Relaxed structures: Pm-3m TmIn3(100) on Fd-3m C(111)

4 cells of TmIn3(100) on 15 of C(111), with [001] along [3-41]; the film is strained by +1.5% and −2.3% in the plane and +0.5% along its normal. The learned potential PET-MAD placed the film on the substrate, for up to three pairs of terminations. DFT then relaxed up to 6 Å on each side of the interface, with the rest of the substrate held and the rest of the film rigid, and the same atoms of each slab alone.

The interface (210 C, 15 H, 36 In and 12 Tm atoms), relaxed in r2SCAN+rVV10:
273
Lattice="-2.5165 8.7173 0 -8.8076 -2.1793 0 0 0 40.96" pbc="T T F"
H -7.548 -1.453 6.567
H -8.806 0.726 6.567
H -6.289 0.726 6.567
H -3.773 0.726 6.567
H -1.257 0.726 6.567
H -10.064 2.905 6.567
H -7.548 2.905 6.567
H -5.031 2.905 6.567
H -2.515 2.905 6.567
H -8.806 5.085 6.567
H -6.29 5.085 6.567
H -3.773 5.085 6.567
H -7.548 7.264 6.567
H -5.031 7.264 6.567
H -2.515 7.264 6.567
C -7.549 -1.453 7.667
C -8.807 0.726 7.667
C -6.291 0.726 7.667
C -3.774 0.726 7.667
C -1.258 0.726 7.667
C -10.065 2.905 7.667
C -7.549 2.905 7.667
C -5.032 2.905 7.667
C -2.516 2.905 7.667
C -8.807 5.085 7.667
C -6.291 5.085 7.667
C -3.774 5.085 7.667
C -7.549 7.264 7.667
C -5.032 7.264 7.667
C -2.516 7.264 7.667
C -8.807 -0.727 8.151
C -6.29 -0.727 8.151
C -3.774 -0.727 8.151
C -7.549 1.452 8.151
C -5.032 1.452 8.151
C -2.516 1.452 8.151
C -8.807 3.631 8.151
C -6.29 3.632 8.151
C -3.774 3.631 8.151
C -1.258 3.631 8.151
C -10.065 5.811 8.151
C -7.549 5.811 8.151
C -5.032 5.811 8.151
C -2.516 5.811 8.151
C -3.774 7.99 8.151
C -8.807 -0.727 9.693
C -6.291 -0.727 9.693
C -3.775 -0.727 9.693
C -7.549 1.452 9.693
C -5.033 1.452 9.693
C -2.516 1.452 9.693
C -8.807 3.632 9.693
C -6.291 3.632 9.693
C -3.775 3.632 9.693
C -1.258 3.632 9.693
C -10.066 5.811 9.693
C -7.549 5.811 9.693
C -5.033 5.811 9.693
C -2.516 5.811 9.693
C -3.775 7.99 9.693
C -7.549 -0.001 10.205
C -5.033 -0.001 10.205
C -2.516 -0.001 10.205
C 0 0 10.205
C -8.807 2.179 10.205
C -6.291 2.179 10.205
C -3.774 2.179 10.205
C -1.258 2.179 10.205
C -10.066 4.358 10.205
C -7.549 4.358 10.205
C -5.033 4.358 10.205
C -2.516 4.358 10.205
C -8.807 6.537 10.205
C -6.291 6.537 10.205
C -3.774 6.537 10.205
C -7.549 0 11.743
C -5.033 0 11.743
C -2.517 0 11.743
C 0 0 11.743
C -8.808 2.179 11.743
C -6.291 2.179 11.743
C -3.775 2.179 11.743
C -1.258 2.179 11.743
C -10.066 4.359 11.743
C -7.549 4.359 11.743
C -5.033 4.359 11.743
C -2.517 4.359 11.743
C -8.808 6.538 11.743
C -6.291 6.538 11.743
C -3.775 6.538 11.743
C -7.549 -1.453 12.257
C -8.808 0.726 12.257
C -6.291 0.726 12.257
C -3.775 0.726 12.257
C -1.258 0.726 12.257
C -10.066 2.906 12.257
C -7.549 2.906 12.257
C -5.033 2.906 12.257
C -2.517 2.906 12.257
C -8.808 5.085 12.257
C -6.291 5.085 12.257
C -3.775 5.085 12.257
C -7.549 7.264 12.257
C -5.033 7.264 12.257
C -2.517 7.264 12.257
C -7.549 -1.453 13.798
C -8.808 0.726 13.798
C -6.291 0.726 13.798
C -3.775 0.726 13.798
C -1.258 0.726 13.798
C -10.066 2.906 13.798
C -7.549 2.906 13.798
C -5.033 2.906 13.798
C -2.517 2.906 13.798
C -8.808 5.085 13.798
C -6.291 5.085 13.798
C -3.775 5.085 13.798
C -7.549 7.264 13.798
C -5.033 7.264 13.798
C -2.517 7.264 13.798
C -8.808 -0.726 14.311
C -6.291 -0.726 14.311
C -3.775 -0.726 14.311
C -7.549 1.453 14.311
C -5.033 1.453 14.311
C -2.517 1.453 14.311
C -8.808 3.632 14.311
C -6.291 3.632 14.311
C -3.775 3.632 14.311
C -1.258 3.632 14.311
C -10.066 5.811 14.311
C -7.549 5.812 14.311
C -5.033 5.811 14.311
C -2.517 5.811 14.311
C -3.775 7.991 14.311
C -8.808 -0.726 15.852
C -6.291 -0.726 15.852
C -3.775 -0.726 15.852
C -7.549 1.453 15.852
C -5.033 1.453 15.852
C -2.517 1.453 15.852
C -8.808 3.632 15.852
C -6.291 3.632 15.852
C -3.775 3.632 15.852
C -1.258 3.632 15.852
C -10.066 5.811 15.852
C -7.549 5.812 15.852
C -5.033 5.811 15.852
C -2.517 5.811 15.852
C -3.775 7.991 15.852
C -7.549 0 16.366
C -5.033 0 16.366
C -2.517 0 16.366
C 0 0 16.366
C -8.808 2.179 16.366
C -6.291 2.179 16.366
C -3.775 2.179 16.366
C -1.258 2.179 16.366
C -10.066 4.359 16.366
C -7.549 4.359 16.366
C -5.033 4.359 16.366
C -2.517 4.359 16.366
C -8.808 6.538 16.366
C -6.291 6.538 16.366
C -3.775 6.538 16.366
C -7.547 0.003 17.915
C -5.034 0 17.922
C -2.517 0 17.915
C -8.805 2.179 17.909
C -6.29 2.179 17.911
C -3.772 2.181 17.913
C -1.26 2.177 17.91
C -10.065 4.356 17.911
C -7.548 4.36 17.913
C -5.034 4.358 17.912
C -2.515 4.359 17.904
C -11.322 6.536 17.913
C -8.812 6.539 17.921
C -6.293 6.543 17.918
C -3.773 6.538 17.912
C -7.552 -1.448 18.422
C -8.806 0.724 18.408
C -6.292 0.728 18.425
C -3.774 0.728 18.419
C -1.257 0.725 18.41
C -10.064 2.903 18.407
C -7.547 2.905 18.408
C -5.029 2.907 18.415
C -2.514 2.907 18.409
C -8.808 5.083 18.415
C -6.293 5.093 18.416
C -3.77 5.082 18.407
C -7.552 7.264 18.427
C -5.034 7.265 18.419
C -2.514 7.259 18.416
C -7.557 -1.45 20.012
C -8.812 0.728 19.995
C -6.3 0.731 20.016
C -3.776 0.722 20.011
C -1.259 0.729 19.974
C -10.055 2.9 19.981
C -7.553 2.905 19.967
C -5.031 2.903 19.999
C -2.508 2.9 19.983
C -8.804 5.086 20.006
C -6.288 5.08 20.006
C -3.76 5.078 19.972
C -7.554 7.267 20.015
C -5.026 7.264 20.01
C -2.512 7.263 20.002
C -8.794 3.613 20.443
C -6.29 3.629 20.433
C -3.761 3.618 20.447
C -1.269 3.639 20.438
C -4.992 5.789 20.435
C -3.769 7.992 20.435
C -8.816 -0.735 20.466
C -6.301 -0.722 20.451
C -3.777 -0.722 20.501
C -7.552 1.464 20.468
C -5.056 1.456 20.457
C -2.496 1.454 20.455
C -10.073 5.829 20.453
C -7.559 5.81 20.489
C -2.495 5.804 20.453
Tm -6.056 6.32 22.342
Tm -8.982 0.758 22.413
Tm -3.825 1.389 22.408
Tm -9.538 4.67 22.386
In -6.783 2.971 22.539
In -3.056 4.594 22.471
In -1.012 -0.08 22.58
In -6.215 -0.878 22.705
In -8.047 -1.627 24.918
In -3.639 -0.524 24.949
In -6.458 1.111 24.903
In -2.06 2.219 24.931
In -9.306 2.741 24.937
In -4.92 3.858 24.854
In -7.744 5.464 24.937
In -3.364 6.559 24.855
Tm -8.654 0.555 27.236
Tm -4.281 1.67 27.232
In -2.694 4.377 27.233
Tm -9.953 4.928 27.234
Tm -5.522 6.006 27.239
In -5.813 -1.087 27.254
In -1.463 0.029 27.256
In -7.117 3.303 27.251
In -8.045 -1.614 29.491
In -3.642 -0.524 29.491
In -6.473 1.11 29.491
In -2.069 2.2 29.491
In -9.303 2.745 29.491
In -4.9 3.834 29.491
In -7.731 5.469 29.491
In -3.327 6.559 29.491
Tm -8.676 0.564 31.77
Tm -4.272 1.653 31.77
Tm -9.934 4.922 31.77
Tm -5.531 6.012 31.77
In -5.846 -1.068 31.9
In -1.442 0.021 31.9
In -7.104 3.291 31.9
In -2.7 4.38 31.9
In -8.043 -1.616 34.263
In -3.639 -0.527 34.263
In -6.472 1.109 34.264
In -2.068 2.199 34.264
In -9.301 2.742 34.263
In -4.898 3.832 34.263
In -7.73 5.468 34.264
In -3.327 6.558 34.264

The slab of Fd-3m C(111) alone (210 C and 15 H atoms), relaxed in r2SCAN+rVV10:
225
Lattice="-2.5165 8.7173 0 -8.8076 -2.1793 0 0 0 28" pbc="T T F"
H -7.548 -1.453 7.019
H -8.806 0.726 7.019
H -6.289 0.726 7.019
H -3.773 0.726 7.019
H -1.257 0.726 7.019
H -10.064 2.905 7.019
H -7.548 2.905 7.019
H -5.031 2.905 7.019
H -2.515 2.905 7.019
H -8.806 5.085 7.019
H -6.29 5.085 7.019
H -3.773 5.085 7.019
H -7.548 7.264 7.019
H -5.031 7.264 7.019
H -2.515 7.264 7.019
C -7.549 -1.453 8.119
C -8.807 0.726 8.119
C -6.291 0.726 8.119
C -3.774 0.726 8.119
C -1.258 0.726 8.119
C -10.065 2.905 8.119
C -7.549 2.905 8.119
C -5.032 2.905 8.119
C -2.516 2.905 8.119
C -8.807 5.085 8.119
C -6.291 5.085 8.119
C -3.774 5.085 8.119
C -7.549 7.264 8.119
C -5.032 7.264 8.119
C -2.516 7.264 8.119
C -8.807 -0.727 8.603
C -6.29 -0.727 8.603
C -3.774 -0.727 8.603
C -7.549 1.452 8.603
C -5.032 1.452 8.603
C -2.516 1.452 8.603
C -8.807 3.631 8.603
C -6.29 3.632 8.603
C -3.774 3.631 8.603
C -1.258 3.631 8.603
C -10.065 5.811 8.603
C -7.549 5.811 8.603
C -5.032 5.811 8.603
C -2.516 5.811 8.603
C -3.774 7.99 8.603
C -8.807 -0.727 10.145
C -6.291 -0.727 10.145
C -3.775 -0.727 10.145
C -7.549 1.452 10.145
C -5.033 1.452 10.145
C -2.516 1.452 10.145
C -8.807 3.632 10.145
C -6.291 3.632 10.145
C -3.775 3.632 10.145
C -1.258 3.632 10.145
C -10.066 5.811 10.145
C -7.549 5.811 10.145
C -5.033 5.811 10.145
C -2.516 5.811 10.145
C -3.775 7.99 10.145
C -7.549 -0.001 10.657
C -5.033 -0.001 10.657
C -2.516 -0.001 10.657
C 0 0 10.657
C -8.807 2.179 10.657
C -6.291 2.179 10.657
C -3.774 2.179 10.657
C -1.258 2.179 10.657
C -10.066 4.358 10.657
C -7.549 4.358 10.657
C -5.033 4.358 10.657
C -2.516 4.358 10.657
C -8.807 6.537 10.657
C -6.291 6.537 10.657
C -3.774 6.537 10.657
C -7.549 0 12.195
C -5.033 0 12.195
C -2.517 0 12.195
C 0 0 12.195
C -8.808 2.179 12.195
C -6.291 2.179 12.195
C -3.775 2.179 12.195
C -1.258 2.179 12.195
C -10.066 4.359 12.195
C -7.549 4.359 12.195
C -5.033 4.359 12.195
C -2.517 4.359 12.195
C -8.808 6.538 12.195
C -6.291 6.538 12.195
C -3.775 6.538 12.195
C -7.549 -1.453 12.709
C -8.808 0.726 12.709
C -6.291 0.726 12.709
C -3.775 0.726 12.709
C -1.258 0.726 12.709
C -10.066 2.906 12.709
C -7.549 2.906 12.709
C -5.033 2.906 12.709
C -2.517 2.906 12.709
C -8.808 5.085 12.709
C -6.291 5.085 12.709
C -3.775 5.085 12.709
C -7.549 7.264 12.709
C -5.033 7.264 12.709
C -2.517 7.264 12.709
C -7.549 -1.453 14.249
C -8.808 0.726 14.249
C -6.291 0.726 14.249
C -3.775 0.726 14.249
C -1.258 0.726 14.249
C -10.066 2.906 14.249
C -7.549 2.906 14.249
C -5.033 2.906 14.249
C -2.517 2.906 14.249
C -8.808 5.085 14.249
C -6.291 5.085 14.249
C -3.775 5.085 14.249
C -7.549 7.264 14.249
C -5.033 7.264 14.249
C -2.517 7.264 14.249
C -8.808 -0.726 14.763
C -6.291 -0.726 14.763
C -3.775 -0.726 14.763
C -7.549 1.453 14.763
C -5.033 1.453 14.763
C -2.517 1.453 14.763
C -8.808 3.632 14.763
C -6.291 3.632 14.763
C -3.775 3.632 14.763
C -1.258 3.632 14.763
C -10.066 5.811 14.763
C -7.549 5.812 14.763
C -5.033 5.811 14.763
C -2.517 5.811 14.763
C -3.775 7.991 14.763
C -8.808 -0.726 16.304
C -6.291 -0.726 16.304
C -3.775 -0.726 16.304
C -7.549 1.453 16.304
C -5.033 1.453 16.304
C -2.517 1.453 16.304
C -8.808 3.632 16.304
C -6.291 3.632 16.304
C -3.775 3.632 16.304
C -1.258 3.632 16.304
C -10.066 5.811 16.304
C -7.549 5.812 16.304
C -5.033 5.811 16.304
C -2.517 5.811 16.304
C -3.775 7.991 16.304
C -7.549 0 16.818
C -5.033 0 16.818
C -2.517 0 16.818
C 0 0 16.818
C -8.808 2.179 16.818
C -6.291 2.179 16.818
C -3.775 2.179 16.818
C -1.258 2.179 16.818
C -10.066 4.359 16.818
C -7.549 4.359 16.818
C -5.033 4.359 16.818
C -2.517 4.359 16.818
C -8.808 6.538 16.818
C -6.291 6.538 16.818
C -3.775 6.538 16.818
C -7.55 -0.001 18.375
C -5.033 -0.001 18.375
C -2.515 0 18.374
C -8.808 2.175 18.375
C -6.29 2.178 18.374
C -3.774 2.176 18.373
C -1.261 2.178 18.374
C -10.066 4.358 18.375
C -7.549 4.355 18.374
C -5.035 4.357 18.375
C -2.516 4.358 18.374
C -8.808 6.537 18.376
C -6.291 6.538 18.375
C -3.776 6.535 18.375
C -2.516 8.715 18.375
C -7.55 -1.453 18.856
C -8.81 0.723 18.858
C -6.292 0.725 18.858
C -3.775 0.724 18.858
C -1.257 0.726 18.858
C -10.065 2.906 18.857
C -7.55 2.902 18.857
C -5.031 2.904 18.858
C -2.519 2.906 18.858
C -8.807 5.083 18.855
C -6.294 5.085 18.857
C -3.776 5.082 18.857
C -7.55 7.263 18.859
C -5.033 7.265 18.857
C -2.518 7.262 18.856
C -7.548 -1.455 20.544
C -8.806 0.723 20.547
C -6.29 0.725 20.548
C -3.774 0.724 20.545
C -1.257 0.724 20.543
C -10.066 2.901 20.546
C -7.551 2.904 20.544
C -5.034 2.904 20.545
C -2.515 2.903 20.547
C -8.808 5.083 20.541
C -6.292 5.084 20.545
C -3.775 5.081 20.547
C -7.549 7.263 20.548
C -5.032 7.26 20.546
C -2.516 7.261 20.543
C -8.806 -0.73 20.81
C -6.292 -0.727 20.812
C -3.773 -0.729 20.812
C -2.516 1.45 20.811
C -7.549 1.451 20.812
C -5.032 1.451 20.812
C -8.81 3.631 20.809
C -6.293 3.631 20.81
C -3.775 3.629 20.812
C -1.257 3.628 20.813
C -10.066 5.809 20.807
C -7.551 5.81 20.809
C -5.033 5.808 20.812
C -2.517 5.808 20.81
C -3.775 7.987 20.809

The strained slab of Pm-3m TmIn3(100) alone (36 In and 12 Tm atoms), relaxed in r2SCAN+rVV10:
48
Lattice="-2.5165 8.7173 0 -8.8076 -2.1793 0 0 0 25.6" pbc="T T F"
In -5.865 -1.06 7.003
In -1.461 0.03 7.003
In -7.123 3.299 7.003
In -2.72 4.389 7.003
Tm -8.696 0.575 7.205
Tm -4.292 1.665 7.205
Tm -9.954 4.933 7.205
Tm -5.55 6.023 7.205
In -8.066 -1.605 9.357
In -3.663 -0.515 9.357
In -6.494 1.12 9.357
In -2.09 2.209 9.357
In -9.325 2.754 9.357
In -4.921 3.844 9.357
In -7.752 5.478 9.357
In -3.348 6.568 9.357
In -5.864 -1.06 11.678
In -1.46 0.03 11.678
Tm -8.695 0.574 11.654
Tm -4.291 1.664 11.654
In -7.122 3.299 11.678
In -2.719 4.388 11.678
Tm -9.953 4.933 11.654
Tm -5.549 6.023 11.654
In -8.065 -1.605 13.937
In -3.661 -0.515 13.937
In -6.492 1.12 13.937
In -2.088 2.209 13.937
In -9.323 2.754 13.937
In -4.919 3.844 13.937
In -7.75 5.478 13.937
In -3.347 6.568 13.937
Tm -8.696 0.573 16.216
Tm -4.292 1.663 16.216
Tm -9.954 4.932 16.216
Tm -5.55 6.021 16.216
In -5.865 -1.059 16.346
In -1.461 0.031 16.346
In -7.123 3.3 16.346
In -2.72 4.389 16.346
In -8.063 -1.607 18.709
In -3.659 -0.517 18.709
In -6.492 1.119 18.71
In -2.088 2.208 18.71
In -9.321 2.752 18.709
In -4.917 3.841 18.709
In -7.75 5.477 18.71
In -3.346 6.567 18.71

The interface (210 C, 15 H, 36 In and 12 Tm atoms), relaxed in r2SCAN+rVV10:
273
Lattice="-2.5165 8.7173 0 -8.8076 -2.1793 0 0 0 40.96" pbc="T T F"
H -7.548 -1.453 6.586
H -8.806 0.726 6.586
H -6.289 0.726 6.586
H -3.773 0.726 6.586
H -1.257 0.726 6.586
H -10.064 2.905 6.586
H -7.548 2.905 6.586
H -5.031 2.905 6.586
H -2.515 2.905 6.586
H -8.806 5.085 6.586
H -6.29 5.085 6.586
H -3.773 5.085 6.586
H -7.548 7.264 6.586
H -5.031 7.264 6.586
H -2.515 7.264 6.586
C -7.549 -1.453 7.686
C -8.807 0.726 7.686
C -6.291 0.726 7.686
C -3.774 0.726 7.686
C -1.258 0.726 7.686
C -10.065 2.905 7.686
C -7.549 2.905 7.686
C -5.032 2.905 7.686
C -2.516 2.905 7.686
C -8.807 5.085 7.686
C -6.291 5.085 7.686
C -3.774 5.085 7.686
C -7.549 7.264 7.686
C -5.032 7.264 7.686
C -2.516 7.264 7.686
C -8.807 -0.727 8.17
C -6.29 -0.727 8.17
C -3.774 -0.727 8.17
C -7.549 1.452 8.17
C -5.032 1.452 8.17
C -2.516 1.452 8.17
C -8.807 3.631 8.17
C -6.29 3.632 8.17
C -3.774 3.631 8.17
C -1.258 3.631 8.17
C -10.065 5.811 8.17
C -7.549 5.811 8.17
C -5.032 5.811 8.17
C -2.516 5.811 8.17
C -3.774 7.99 8.17
C -8.807 -0.727 9.712
C -6.291 -0.727 9.712
C -3.775 -0.727 9.712
C -7.549 1.452 9.712
C -5.033 1.452 9.712
C -2.516 1.452 9.712
C -8.807 3.632 9.712
C -6.291 3.632 9.712
C -3.775 3.632 9.712
C -1.258 3.632 9.712
C -10.066 5.811 9.712
C -7.549 5.811 9.712
C -5.033 5.811 9.712
C -2.516 5.811 9.712
C -3.775 7.99 9.712
C -7.549 -0.001 10.225
C -5.033 -0.001 10.225
C -2.516 -0.001 10.225
C 0 0 10.225
C -8.807 2.179 10.225
C -6.291 2.179 10.225
C -3.774 2.179 10.225
C -1.258 2.179 10.225
C -10.066 4.358 10.225
C -7.549 4.358 10.225
C -5.033 4.358 10.225
C -2.516 4.358 10.225
C -8.807 6.537 10.225
C -6.291 6.537 10.225
C -3.774 6.537 10.225
C -7.549 0 11.762
C -5.033 0 11.762
C -2.517 0 11.762
C 0 0 11.762
C -8.808 2.179 11.762
C -6.291 2.179 11.762
C -3.775 2.179 11.762
C -1.258 2.179 11.762
C -10.066 4.359 11.762
C -7.549 4.359 11.762
C -5.033 4.359 11.762
C -2.517 4.359 11.762
C -8.808 6.538 11.762
C -6.291 6.538 11.762
C -3.775 6.538 11.762
C -7.549 -1.453 12.276
C -8.808 0.726 12.276
C -6.291 0.726 12.276
C -3.775 0.726 12.276
C -1.258 0.726 12.276
C -10.066 2.906 12.276
C -7.549 2.906 12.276
C -5.033 2.906 12.276
C -2.517 2.906 12.276
C -8.808 5.085 12.276
C -6.291 5.085 12.276
C -3.775 5.085 12.276
C -7.549 7.264 12.276
C -5.033 7.264 12.276
C -2.517 7.264 12.276
C -7.549 -1.453 13.817
C -8.808 0.726 13.817
C -6.291 0.726 13.817
C -3.775 0.726 13.817
C -1.258 0.726 13.817
C -10.066 2.906 13.817
C -7.549 2.906 13.817
C -5.033 2.906 13.817
C -2.517 2.906 13.817
C -8.808 5.085 13.817
C -6.291 5.085 13.817
C -3.775 5.085 13.817
C -7.549 7.264 13.817
C -5.033 7.264 13.817
C -2.517 7.264 13.817
C -8.808 -0.726 14.331
C -6.291 -0.726 14.331
C -3.775 -0.726 14.331
C -7.549 1.453 14.331
C -5.033 1.453 14.331
C -2.517 1.453 14.331
C -8.808 3.632 14.331
C -6.291 3.632 14.331
C -3.775 3.632 14.331
C -1.258 3.632 14.331
C -10.066 5.811 14.331
C -7.549 5.812 14.331
C -5.033 5.811 14.331
C -2.517 5.811 14.331
C -3.775 7.991 14.331
C -8.808 -0.726 15.872
C -6.291 -0.726 15.872
C -3.775 -0.726 15.872
C -7.549 1.453 15.872
C -5.033 1.453 15.872
C -2.517 1.453 15.872
C -8.808 3.632 15.872
C -6.291 3.632 15.872
C -3.775 3.632 15.872
C -1.258 3.632 15.872
C -10.066 5.811 15.872
C -7.549 5.812 15.872
C -5.033 5.811 15.872
C -2.517 5.811 15.872
C -3.775 7.991 15.872
C -7.549 0 16.385
C -5.033 0 16.385
C -2.517 0 16.385
C 0 0 16.385
C -8.808 2.179 16.385
C -6.291 2.179 16.385
C -3.775 2.179 16.385
C -1.258 2.179 16.385
C -10.066 4.359 16.385
C -7.549 4.359 16.385
C -5.033 4.359 16.385
C -2.517 4.359 16.385
C -8.808 6.538 16.385
C -6.291 6.538 16.385
C -3.775 6.538 16.385
C -7.553 0.002 17.93
C -5.032 -0.001 17.931
C -2.52 0 17.942
C -0.002 0.001 17.93
C -8.805 2.181 17.944
C -6.29 2.178 17.922
C -3.771 2.177 17.933
C -1.26 2.178 17.94
C -10.065 4.356 17.928
C -7.549 4.359 17.942
C -5.033 4.358 17.919
C -2.513 4.36 17.933
C -8.808 6.537 17.927
C -6.292 6.537 17.944
C -3.775 6.539 17.924
C -7.548 -1.453 18.426
C -8.813 0.728 18.443
C -6.287 0.729 18.422
C -1.262 0.727 18.441
C -10.062 2.908 18.449
C -7.545 2.903 18.446
C -5.031 2.906 18.407
C -2.516 2.908 18.443
C -8.811 5.09 18.431
C -6.289 5.084 18.45
C -3.776 5.083 18.41
C -7.557 7.262 18.436
C -5.03 7.265 18.444
C -2.516 7.258 18.422
C -3.778 0.723 18.451
C -7.55 -1.452 20.013
C -8.812 0.72 20.035
C -6.285 0.736 19.982
C -1.258 0.731 20.03
C -10.066 2.914 20.048
C -5.029 2.907 19.953
C -8.813 5.093 20.002
C -3.776 5.081 19.96
C -7.561 7.261 20.021
C -2.519 7.254 19.984
C -3.781 0.723 20.052
C -7.545 2.899 20.067
C -2.517 2.906 20.064
C -6.285 5.083 20.059
C -5.026 7.267 20.057
C -6.301 -0.714 20.447
C -3.787 3.639 20.396
C -10.078 5.813 20.445
C -8.802 -0.734 20.479
C -3.785 -0.739 20.494
C -7.549 1.435 20.458
C -2.52 1.444 20.508
C -5.039 1.469 20.462
C -8.802 3.647 20.486
C -6.277 3.623 20.474
C -1.251 3.642 20.506
C -7.554 5.808 20.476
C -5.018 5.809 20.478
C -2.534 5.809 20.464
C -3.758 7.997 20.453
In -7.146 0.193 22.488
In -5.389 2.826 22.477
In -3.851 5.563 22.485
In -2.451 8.393 22.477
In -8.337 4.546 22.552
In -6.729 7.307 22.618
In -1.138 3.912 22.738
In -2.633 1.313 22.757
In -4.889 0.719 24.904
In -10.537 4.002 24.876
In -6.102 5.06 24.866
In -9.239 -0.393 24.958
Tm -7.682 2.363 24.978
Tm -3.312 3.453 25.02
Tm -8.95 6.701 24.963
Tm -4.545 7.775 25.001
In -8.327 4.531 27.246
In -7.06 0.163 27.266
In -2.665 1.253 27.266
In -9.891 1.807 27.261
In -5.507 2.892 27.256
In -3.922 5.621 27.256
In -11.141 6.157 27.266
In -6.759 7.246 27.251
In -9.267 -0.379 29.517
In -4.864 0.711 29.517
Tm -7.694 2.345 29.517
Tm -3.291 3.435 29.517
In -10.526 3.98 29.517
In -6.122 5.069 29.517
Tm -8.953 6.704 29.517
Tm -4.549 7.794 29.517
In -7.071 0.167 31.864
In -2.667 1.256 31.864
In -9.902 1.8 31.862
In -5.498 2.89 31.862
In -8.329 4.525 31.864
In -3.926 5.615 31.864
In -11.16 6.159 31.862
In -6.756 7.249 31.862
Tm -7.7 2.345 34.111
Tm -3.296 3.434 34.111
Tm -8.958 6.703 34.111
Tm -4.555 7.793 34.111
In -9.272 -0.38 34.245
In -4.869 0.71 34.245
In -10.531 3.979 34.245
In -6.127 5.068 34.245

The strained slab of Pm-3m TmIn3(100) alone (36 In and 12 Tm atoms), relaxed in r2SCAN+rVV10:
48
Lattice="-2.5165 8.7173 0 -8.8076 -2.1793 0 0 0 25.6" pbc="T T F"
In -7.053 0.137 7.011
In -2.649 1.227 7.012
In -9.884 1.771 7.011
In -5.481 2.862 7.011
In -8.311 4.496 7.011
In -3.907 5.585 7.011
In -11.143 6.131 7.011
In -6.739 7.219 7.011
In -9.256 -0.407 9.336
In -4.852 0.683 9.335
In -10.514 3.952 9.335
In -6.11 5.041 9.336
Tm -7.683 2.317 9.466
Tm -3.279 3.406 9.466
Tm -8.941 6.675 9.466
Tm -4.538 7.765 9.467
In -7.054 0.137 11.712
In -2.65 1.227 11.712
In -9.885 1.773 11.711
In -5.481 2.861 11.711
In -8.312 4.496 11.712
In -3.909 5.586 11.711
In -11.143 6.13 11.711
In -6.74 7.221 11.711
In -9.255 -0.407 13.983
In -4.851 0.683 13.983
Tm -7.682 2.317 13.983
Tm -3.278 3.407 13.983
In -10.513 3.952 13.983
In -6.109 5.041 13.983
Tm -8.94 6.676 13.983
Tm -4.537 7.765 13.983
In -7.059 0.139 16.331
In -2.655 1.228 16.331
In -9.889 1.772 16.328
In -5.486 2.862 16.328
In -8.317 4.497 16.331
In -3.913 5.587 16.331
In -11.148 6.131 16.328
In -6.744 7.221 16.328
Tm -7.688 2.317 18.578
Tm -3.284 3.406 18.578
Tm -8.946 6.675 18.578
Tm -4.542 7.765 18.578
In -9.26 -0.408 18.711
In -4.856 0.682 18.711
In -10.518 3.951 18.711
In -6.114 5.04 18.711
